Relaxed structures: amorphous In49Ga34Sn17 oxide

A learned potential made each cell by melting and quenching, and DFT then relaxed it at 0 K.

A cell of the glass, with its volume free (Ga13In19O62Sn7), relaxed in r2SCAN+rVV10:
101
Lattice="10.9182 0 0 0 10.9182 0 0 0 10.9182" pbc="T T T"
Ga 8.228 3.002 0.131
Ga 5.369 1.861 0.198
Ga 0.268 9.791 0.266
O 3.574 8.818 0.364
In 8.824 5.783 0.51
In 5.135 7.129 0.54
O 7.28 1.374 0.682
O 3.821 2.728 0.763
O 2.539 5.603 0.841
O 1.152 0.344 0.969
O 9.504 10.253 0.984
O 4.936 0.246 1.236
O 10.797 5.988 1.236
In 0.88 4.199 1.356
O 7.044 6.627 1.433
O 0.965 8.481 1.387
In 8.129 8.555 1.472
O 8.36 4.025 1.689
In 2.987 10.579 1.792
In 10.426 0.976 2.23
O 4.764 4.476 2.401
O 4.632 7.234 2.51
Ga 3.854 2.827 2.731
Ga 3.365 5.697 2.675
O 10.741 3.034 2.754
Sn 0.284 7.228 2.818
In 6.625 0.607 2.854
O 6.904 9.441 2.866
O 2.625 1.425 3.108
O 8.558 1.457 3.126
O 2.223 4.11 3.127
O 9.349 7.884 3.08
In 6.218 5.693 3.287
Ga 8.757 3.299 3.432
O 2.083 6.845 3.431
O 5.363 2.06 3.562
O 2.968 9.82 3.743
O 0.187 10.743 3.843
O 10.436 5.57 3.955
O 7.29 4.142 4.292
In 3.602 7.989 4.395
Sn 0.721 3.953 4.534
O 4.317 5.954 4.529
Sn 1.988 0.392 4.743
O 7.287 6.94 4.688
Sn 6.936 8.973 4.826
Sn 9.262 6.89 5.044
O 6.606 0.016 5.065
O 0.13 7.933 5.064
O 9.742 3.37 5.18
Ga 10.373 9.797 5.287
In 6.009 2.915 5.401
O 1.158 2.173 5.562
O 3.968 3.398 5.739
O 5.152 8.639 5.675
O 8.759 8.883 5.737
O 1.692 5.017 6.022
Ga 3.581 5.153 5.961
O 9.467 0.452 6.179
O 3.227 0.492 6.328
Ga 10.336 2.045 6.349
O 0.969 10.205 6.265
O 2.73 7.803 6.359
In 5.12 10.548 6.633
In 0.973 6.838 6.827
O 9.871 6.174 6.866
O 5.483 1.644 6.992
O 4.639 5.93 7.287
In 3.215 2.303 7.391
O 7.006 3.683 7.399
Ga 8.349 10.641 7.42
O 6.83 9.612 7.606
O 10.303 3.035 7.906
In 8.864 4.634 7.961
Sn 3.934 7.636 7.978
In 1.794 10.335 8.11
O 3.804 9.653 8.293
Ga 6.42 2.133 8.494
O 7.985 1.177 8.618
O 1.556 1.423 8.556
O 7.524 6.149 8.625
In 5.786 4.945 8.745
O 3.936 3.578 8.802
O 2.192 6.833 8.752
O 9.22 9.825 8.892
In 7.69 8.164 9.059
O 5.428 7.892 9.416
O 5.182 0.974 9.49
Ga 0.257 2.45 9.468
O 1.028 9.179 9.653
O 9.188 4.292 10.032
O 6.506 3.235 10.1
In 4.991 9.949 10.163
Sn 8.432 0.16 10.338
O 1.38 3.6 10.39
O 4.655 5.486 10.369
Ga 3.313 4.15 10.495
O 9.824 1.75 10.684
In 1.934 7.425 10.74
O 9.019 7.687 10.682
O 7.042 9.6 10.7

A cell of the glass, with its volume free (Ga13In19O60Sn6), relaxed in r2SCAN+rVV10:
98
Lattice="10.6666 0 0 0 10.6666 0 0 0 10.6666" pbc="T T T"
O 10.383 4.241 0.043
O 10.202 1.098 0.127
In 6.261 1.923 0.052
In 8.392 4.943 0.056
O 2.613 1.151 0.19
Ga 4.886 4.818 0.539
O 6.506 5.751 0.904
O 9.055 7.037 0.881
In 7.005 8.097 1.037
O 3.589 6.034 1.088
O 4.907 3.108 1.185
Ga 2.71 10.205 1.441
O 1.675 3.29 1.536
Ga 9.183 0.64 1.598
O 7.347 0.856 1.572
O 4.979 8.116 1.68
Sn 0.096 4.382 2.005
In 0.165 8.054 1.978
O 8.654 4.41 2.147
O 4.315 0.329 2.329
In 3.284 2.271 2.264
O 0.777 6.169 2.486
O 2.353 8.566 2.517
O 9.711 9.755 2.637
O 1.901 0.515 2.871
O 9.791 1.79 2.928
In 7.194 5.785 2.93
Sn 3.786 6.903 2.917
O 7.552 7.829 3.019
In 6.118 0.705 3.324
O 6.594 2.686 3.723
O 5.251 5.528 3.738
In 8.654 3.139 3.998
O 10.547 4.241 4.021
In 0.254 0.474 4.136
O 3.843 2.974 4.211
Ga 8.729 8.779 4.185
In 3.197 9.917 4.166
O 2.649 5.928 4.329
O 10.474 7.798 4.349
O 7.355 10.169 4.517
O 4.221 8.085 4.564
Sn 0.657 5.958 4.723
O 7.638 4.873 4.752
O 4.874 0.05 5.1
Sn 5.607 3.89 5.054
O 1.099 1.944 5.326
Ga 2.588 3.127 5.536
O 9.714 10.043 5.477
O 7.839 7.767 5.638
In 5.972 8.758 5.603
O 1.725 10.001 5.627
O 9.018 2.297 5.933
O 1.284 4.305 6.219
Ga 8.153 6.036 6.168
In 3.578 6.574 6.185
In 8.117 0.373 6.365
O 6.321 2.448 6.427
O 9.972 6.092 6.4
O 4.138 4.463 6.507
In 0.168 8.532 6.506
O 1.589 6.897 6.603
Ga 0.048 2.674 6.696
O 5.303 7.288 6.93
In 4.976 1.002 7.012
O 3.124 2.072 6.966
O 7.013 4.954 7.142
Ga 2.018 0.367 7.214
O 6.443 10.018 7.332
In 7.89 3.138 7.834
Sn 0.698 5.293 7.919
O 9.955 3.824 8
O 9.278 8.918 8.002
O 3.617 10.372 7.972
O 0.675 1.463 8.084
O 1.112 9.567 8.18
O 8.288 1.053 8.328
Ga 3.805 3.607 8.311
In 6.101 6.246 8.519
O 2.051 4.015 8.899
O 4.721 2.094 9.011
In 10.009 0.017 9.054
O 8.167 6.303 9.077
O 0.413 6.815 9.108
O 3.155 7.166 9.133
Ga 6.655 9.624 9.128
O 4.83 4.845 9.35
Ga 1.75 8.301 9.401
Ga 3.84 0.385 9.674
Sn 9.392 7.776 9.682
O 7.405 3.36 9.848
O 5.874 7.965 9.77
O 5.595 0.003 10.209
In 1.029 2.596 10.208
O 8.098 9.351 10.313
O 3.113 9.323 10.536
Ga 4.139 7.687 10.63
O 0.333 8.832 10.646

A cell of the glass, with its volume free (Ga13In19O62Sn7), relaxed in r2SCAN+rVV10:
101
Lattice="10.7966 0 0 0 10.7966 0 0 0 10.7966" pbc="T T T"
O 8.691 3.283 0.066
Ga 1.796 2.083 0.218
In 7.189 10.413 0.298
In 9.131 7.672 0.631
O 7.126 8.384 0.716
O 9.008 0.435 0.945
O 2.437 5.947 0.948
O 0.356 3.087 0.97
O 5.043 6.552 0.991
O 0.108 8.673 0.966
O 2.973 8.675 1.036
In 3.721 10.643 0.951
O 1.194 0.349 1.104
Ga 5.971 2.19 1.135
O 5.321 3.849 1.191
O 3.299 1.963 1.373
O 5.679 0.408 1.676
O 10.621 5.571 1.841
In 9.27 2.323 1.865
Ga 3.623 7.127 2.19
O 7.216 2.332 2.557
In 1.299 9.446 2.595
Sn 1.672 5.139 2.674
In 6.618 7.687 2.697
O 8.752 7.494 2.754
O 3.064 10.616 3.046
Ga 2.886 1.744 3.188
O 3.629 5.426 3.222
O 1.848 7.406 3.167
O 4.732 8.274 3.164
In 5.294 4.153 3.327
O 7.476 9.755 3.29
O 1.796 3.277 3.399
O 9.461 3.565 3.522
O 6.666 5.7 3.457
In 6.439 0.715 3.711
In 9.596 5.792 3.725
O 4.623 2.214 3.877
O 10.43 10.389 3.861
Sn 8.934 9.008 4.37
O 0.882 5.405 4.629
In 3.894 9.291 4.74
O 10.233 7.613 4.872
O 2.093 1.393 5.026
O 1.799 9.347 4.977
Sn 8.527 3.217 5.243
Sn 1.405 7.348 5.236
O 7.249 7.73 5.198
O 5.316 10.658 5.245
Ga 0.794 0.087 5.26
O 7.909 1.292 5.289
Ga 6.9 5.824 5.3
O 6.52 3.766 5.395
In 1.491 3.491 5.534
O 8.687 5.228 5.549
O 3.372 7.421 5.742
In 4.216 1.554 5.921
O 10.306 2.817 6.151
O 3.616 3.511 6.407
O 8.757 9.632 6.425
O 5.641 5.838 6.66
Ga 7.848 0.516 6.958
O 0.319 10.71 7.035
In 7.084 8.379 7.121
Ga 5.648 3.974 7.22
O 0.893 7.475 7.216
O 1.774 5.064 7.338
O 3.528 10.777 7.277
In 3.71 6.33 7.426
O 5.691 2.075 7.456
O 1.604 2.274 7.607
O 9.202 6.816 7.849
In 10.226 8.833 7.852
O 6.657 10.262 7.89
Ga 10.491 2.412 8.012
Ga 0.146 5.87 8.002
O 8.702 1.687 8.15
Ga 2.728 3.662 8.221
Sn 1.859 0.311 8.324
O 7.221 4.253 8.407
In 5.036 0.555 8.746
O 10.252 4.155 8.719
O 4.382 4.581 8.666
O 6.626 7.262 8.766
Ga 7.917 5.921 8.861
O 3.546 7.253 9.265
O 1.097 9.443 9.305
Ga 7.764 2.766 9.374
O 0.343 1.277 9.527
O 9.144 9.341 9.69
O 3.112 0.865 9.828
O 0.391 6.294 9.838
O 2.363 3.626 10.047
O 6.509 1.614 10.189
O 5.209 9.91 10.249
In 5.331 7.861 10.258
In 1.807 7.673 10.424
O 8.618 5.887 10.583
Sn 10.558 10.45 10.682
Sn 10.291 4.637 10.756
In 3.991 4.861 10.783

A cell of the glass, with its volume free (Ga13In19O60Sn6), relaxed in r2SCAN+rVV10:
98
Lattice="10.8327 0 0 0 10.8327 0 0 0 10.8327" pbc="T T T"
O 2.813 2.786 0.329
O 8.716 10.316 0.324
O 9.09 4.635 0.506
In 7.587 8.497 0.572
O 1.224 0.666 0.662
In 0.577 2.627 0.914
In 10.812 6.327 0.87
O 6.454 6.766 0.887
In 10.692 9.949 0.961
Ga 6.029 0.505 1.083
O 6.804 2.141 1.178
Sn 3.067 0.935 1.264
O 1.144 4.61 1.3
O 3.351 6.233 1.307
O 0.799 8.115 1.659
Sn 2.777 8.256 1.686
O 6.407 9.769 1.861
O 9.634 2.616 2.063
Sn 2.865 4.216 2.268
O 4.866 4.304 2.393
Ga 9.095 4.399 2.42
Sn 5.349 6.283 2.375
O 4.738 1.004 2.502
O 8.514 8.399 2.547
O 2.594 10.129 2.626
O 2.209 2.287 2.717
O 10.021 5.949 2.822
O 4.244 7.962 2.996
O 10.552 10.602 2.991
In 6.279 2.579 3.123
O 7.546 4.245 3.326
Ga 7.529 9.807 3.448
O 7.698 0.844 3.743
In 9.676 1.468 3.89
In 4.257 10.268 3.97
Sn 9.476 7.502 4.05
Ga 1.047 9.98 4.117
O 2.569 4.567 4.206
O 5.983 6.375 4.284
O 10.635 3.205 4.594
O 0.461 8.178 4.628
O 5.976 9.347 4.623
In 1.806 2.572 4.79
O 8.704 9.224 4.911
O 5.785 2.96 5.048
O 2.561 9.395 5.193
O 0.868 0.673 5.285
In 6.924 4.813 5.341
O 8.772 6.159 5.349
Ga 5.205 7.724 5.282
O 3.769 0.833 5.417
O 3.57 7.068 5.802
Ga 1.816 7.744 5.943
In 10.07 4.661 6.016
Ga 4.681 2.19 6.232
In 3.286 5.078 6.24
O 8.287 3.541 6.251
O 3.011 3.043 6.445
O 1.192 5.968 6.45
In 7.576 9.436 6.555
In 2.317 0.005 6.804
O 5.376 4.836 6.892
O 6.128 7.984 6.864
O 6.588 0.362 7.013
In 7.796 2.065 7.539
O 0.102 3.695 7.682
O 1.547 8.673 7.66
O 9.567 0.938 7.785
O 5.011 2.055 8.093
O 9.915 6.126 8.105
O 3.886 10.131 8.107
O 8.708 9.078 8.223
Ga 0.833 5.345 8.27
O 1.841 1.358 8.375
Ga 0.118 1.996 8.389
O 2.568 4.682 8.455
Ga 5.926 4.581 8.634
Ga 5.749 7.74 8.636
Sn 5.58 0.171 8.84
In 10.503 8.073 8.767
O 3.967 7.328 8.891
O 7.582 3.727 9.022
O 6.691 6.247 9.006
Ga 2.894 8.844 9.025
In 3.288 2.78 9.084
Ga 9.077 10.595 9.289
O 7.427 0.992 9.456
In 8.529 5.655 9.601
O 6.226 9.214 9.633
O 0.027 9.881 9.674
O 1.156 6.5 9.834
O 4.698 4.26 9.921
O 10.227 2.271 10.08
In 3.279 5.793 10.082
O 9.309 7.391 10.591
O 4.652 0.642 10.659
In 8.306 2.615 10.764
O 2.949 9.19 10.815

A cell of the glass, with its volume free (Ga13In19O62Sn7), relaxed in r2SCAN+rVV10:
101
Lattice="10.8933 0 0 0 10.8933 0 0 0 10.8933" pbc="T T T"
O 10.521 0.404 0.018
O 2.532 1.356 0.545
In 7.534 3.854 0.527
O 8.969 5.455 0.542
Ga 5.91 6.997 0.535
O 1.202 8.8 0.477
O 5.107 10.754 0.73
Sn 10.209 9.413 0.884
O 8.359 10.262 0.858
In 2.733 3.819 1.112
O 4.449 8.03 1.069
O 0.69 3.463 1.305
O 7.806 1.933 1.493
Ga 3.995 0.951 1.8
In 1.288 7.059 1.839
In 0.874 1.41 1.891
O 4.47 2.818 1.874
Ga 8.676 6.591 1.913
In 6.627 9.609 1.912
O 3.053 5.755 2.003
O 6.993 7.316 2.063
O 10.027 7.807 2.135
O 6.763 4.498 2.553
O 10.779 10.542 2.551
O 2.63 0.629 3.093
In 4.136 7.776 3.105
O 5.466 0.854 3.229
In 8.786 0.928 3.153
Sn 6.092 2.752 3.195
In 0.012 4.136 3.208
O 2.209 8.349 3.227
O 8.012 9.954 3.448
O 10.42 2.128 3.456
O 8.935 5.626 3.492
O 2.22 3.462 3.566
O 0.619 6.063 3.575
O 5.418 9.219 3.64
In 3.568 4.952 3.948
Ga 7.032 5.861 4.05
O 5.173 6.268 4.095
In 1.318 10.031 4.085
O 7.577 2.218 4.422
Ga 10.072 6.99 4.375
O 4.878 3.426 4.815
Ga 5.463 10.636 4.779
In 2.948 1.98 4.882
O 10.482 8.801 4.907
O 8.088 7.434 5.016
O 10.849 3.776 5.325
Sn 8.483 9.421 5.314
O 9.385 0.429 5.392
O 1.248 0.888 5.414
Ga 10.634 1.899 5.513
O 2.588 6.005 5.515
O 4.15 0.515 5.788
O 7.16 5.033 5.791
O 2.178 9.246 5.903
O 6.862 10.467 6.007
O 10.391 6.382 6.167
Sn 1.037 5.06 6.323
Ga 2.845 7.603 6.346
In 7.821 1.466 6.409
Ga 5.774 3.982 6.403
O 2.562 3.459 6.518
O 4.537 8.045 6.696
In 8.416 6.339 6.945
In 0.262 8.972 7.023
O 9.589 2.373 7.142
O 6.268 2.457 7.297
O 9.076 8.923 7.256
In 3.251 10.467 7.422
O 1.547 7.365 7.734
O 5.077 5.048 7.821
Ga 5.274 6.974 7.953
O 1.087 10.584 7.969
O 0.903 4.574 8.244
O 7.054 7.315 8.157
Sn 2.439 3.121 8.47
O 5.247 10.172 8.546
O 3.527 1.445 8.597
Sn 10.128 3.409 8.741
O 9.279 5.308 8.677
In 5.739 1.246 8.972
In 7.866 9.128 9.015
O 7.762 0.366 9.19
O 0.833 2.274 9.266
O 4.251 7.287 9.501
O 2.845 9.59 9.52
Ga 5.115 4.398 9.598
In 2.082 7.569 9.737
In 1.486 0.333 9.881
O 3.306 4.183 9.954
O 6.015 2.9 10.137
Ga 9.95 6.342 10.108
O 9.525 8.183 10.107
O 8.936 2.8 10.173
Sn 4.654 9.294 10.275
O 6.548 8.589 10.603
O 6.176 5.403 10.692
O 0.827 6.199 10.72
Ga 8.631 1.012 10.763

A cell of the glass, with its volume free (Ga14In18O60Sn6), relaxed in r2SCAN+rVV10:
98
Lattice="10.7607 0 0 0 10.7607 0 0 0 10.7607" pbc="T T T"
Ga 5.371 9.007 0.075
O 3.964 4.381 0.246
Sn 2.212 8.527 0.173
O 9.195 9.815 0.436
O 1.028 1.435 0.66
O 9.109 6.502 0.66
In 9.742 1.2 0.863
Ga 10.013 8.18 0.863
O 2.567 6.681 1.003
O 6.587 3.834 1.128
O 3.832 9.397 1.262
O 3.995 1.962 1.382
O 1.271 4.312 1.353
In 9.919 4.715 1.503
In 7.289 7.037 1.524
O 0.825 8.875 1.64
O 5.3 6.419 1.731
Ga 4.983 4.618 1.814
O 6.309 8.951 1.861
O 6.779 0.875 2.347
In 2.058 2.442 2.255
O 9.309 2.797 2.311
In 4.726 0.374 2.438
O 8.971 8.24 2.689
In 7.247 2.815 2.864
In 1.993 5.832 2.9
In 4.431 7.984 2.865
O 9.942 0.275 3
O 3.334 4.169 3.049
In 7.922 10.039 2.973
O 7.903 5.73 3.201
O 10.695 5.767 3.188
O 2.4 0.572 3.303
In 0.94 9.822 3.444
O 2.445 7.748 3.638
O 5.769 4.146 3.655
Ga 9.931 1.866 4.023
O 0.713 2.936 3.988
O 4.699 9.74 4.055
Sn 9.308 6.857 4.196
O 4.595 1.634 4.275
O 5.583 7.164 4.395
Ga 4.26 3.39 4.528
Ga 6.558 5.657 4.508
O 8.265 2.437 4.694
Ga 0.362 4.406 5.081
O 10.615 8.215 5.089
O 7.652 10.292 5.119
Sn 3.477 0.185 5.225
O 1.77 5.651 5.212
O 1.825 9.754 5.409
O 9.542 5.233 5.473
O 7.986 7.618 5.512
Sn 1.852 7.732 5.633
In 6.021 8.814 5.633
O 10.173 0.992 5.803
O 6.9 4.941 6.139
O 3.993 4.015 6.181
O 3.762 7.707 6.201
Sn 8.038 1.473 6.444
In 9.1 9.184 6.381
O 2.688 1.41 6.544
Ga 0.909 1.616 6.746
O 0.799 3.543 6.723
O 4.712 10.178 6.708
O 6.15 2.005 6.852
Ga 8.535 4.845 7.035
In 2.417 4.934 7.235
In 5.6 4.104 7.544
O 1.489 7.091 7.539
O 8.692 3.047 7.644
O 6.207 7.876 7.614
O 8.317 10.645 7.669
Sn 4.303 7.493 8.033
In 4.926 0.86 8.162
O 9.886 5.456 8.184
O 4.167 5.549 8.299
O 9.091 8.045 8.265
O 0.457 1.531 8.567
Ga 10.688 7.044 8.577
O 7.252 5.23 8.715
Ga 7.492 7.087 8.742
In 10.605 3.547 8.775
O 1.64 4.599 9.176
O 3.33 1.66 9.313
O 5.686 2.809 9.267
O 1.892 9.868 9.551
In 7.869 10.22 9.658
Ga 1.712 0.872 9.766
O 5.775 10.472 9.76
O 3.998 8.071 9.855
In 7.565 3.386 10.023
O 0.498 7.528 10.24
O 8.165 1.4 10.339
O 6.959 7.995 10.279
Ga 4.318 2.663 10.49
O 9.561 3.652 10.537
Ga 2.31 5.138 10.756
